Relaxed structures: Pd(001) on NaCl(001) (rock salt structure)

The metal film is strained to fit the substrate, and the learned potential PET-MAD placed it. DFT then relaxed the substrate's upper half and the film's two nearest planes, with the rest of the film rigid.

The substrate's slab alone (15 Cl and 15 Na atoms), relaxed in r2SCAN+rVV10:
30
Lattice="3.9366 7.8732 0 -7.8732 3.9366 0 0 0 25.1852" pbc="T T F"
Cl -7.872 3.937 5.5
Cl -3.935 3.937 5.5
Cl 0.001 3.937 5.5
Cl -3.935 7.873 5.5
Cl 0.001 7.873 5.5
Na -1.966 1.969 5.595
Na -5.903 5.905 5.595
Na -1.966 5.905 5.595
Na 1.97 5.905 5.595
Na -1.966 9.842 5.595
Na 0 0 8.342
Cl -1.968 1.968 8.342
Na -3.937 3.937 8.342
Na 0 3.937 8.342
Cl -5.905 5.905 8.342
Cl -1.968 5.905 8.342
Cl 1.968 5.905 8.342
Na -3.937 7.873 8.342
Na 0 7.873 8.342
Cl -1.968 9.841 8.342
Na -1.956 1.976 11.089
Na -5.893 5.913 11.089
Na -1.956 5.913 11.089
Na 1.98 5.913 11.089
Na -1.956 9.849 11.089
Cl -7.863 3.943 11.181
Cl -3.926 3.943 11.181
Cl 0.01 3.943 11.181
Cl -3.926 7.88 11.181
Cl 0.01 7.88 11.181

The strained film alone (40 Pd atoms), relaxed in r2SCAN+rVV10:
40
Lattice="3.9366 7.8732 0 -7.8732 3.9366 0 0 0 25.1852" pbc="T T F"
Pd 1.225 2.499 13.433
Pd -1.53 2.893 13.433
Pd -4.286 3.286 13.433
Pd -7.041 3.68 13.433
Pd 1.619 5.255 13.433
Pd -1.137 5.648 13.433
Pd -3.892 6.042 13.433
Pd 2.013 8.01 13.433
Pd -0.743 8.404 13.433
Pd -3.498 8.798 13.433
Pd -0.352 1.317 15.331
Pd -3.107 1.711 15.331
Pd 0.042 4.073 15.331
Pd -2.714 4.466 15.331
Pd -5.469 4.86 15.331
Pd 3.191 6.435 15.331
Pd 0.435 6.828 15.331
Pd -2.32 7.222 15.331
Pd -5.076 7.615 15.331
Pd -1.926 9.977 15.331
Pd 1.222 2.498 17.246
Pd -1.534 2.891 17.246
Pd -4.289 3.285 17.246
Pd -7.045 3.679 17.246
Pd 1.616 5.253 17.246
Pd -1.14 5.647 17.246
Pd -3.896 6.041 17.246
Pd 2.009 8.009 17.246
Pd -0.747 8.402 17.246
Pd -3.502 8.796 17.246
Pd -0.353 1.317 19.192
Pd -3.108 1.71 19.192
Pd 0.041 4.072 19.192
Pd -2.715 4.466 19.192
Pd -5.47 4.86 19.192
Pd 3.19 6.434 19.192
Pd 0.435 6.828 19.192
Pd -2.321 7.221 19.192
Pd -5.077 7.615 19.192
Pd -1.927 9.977 19.192
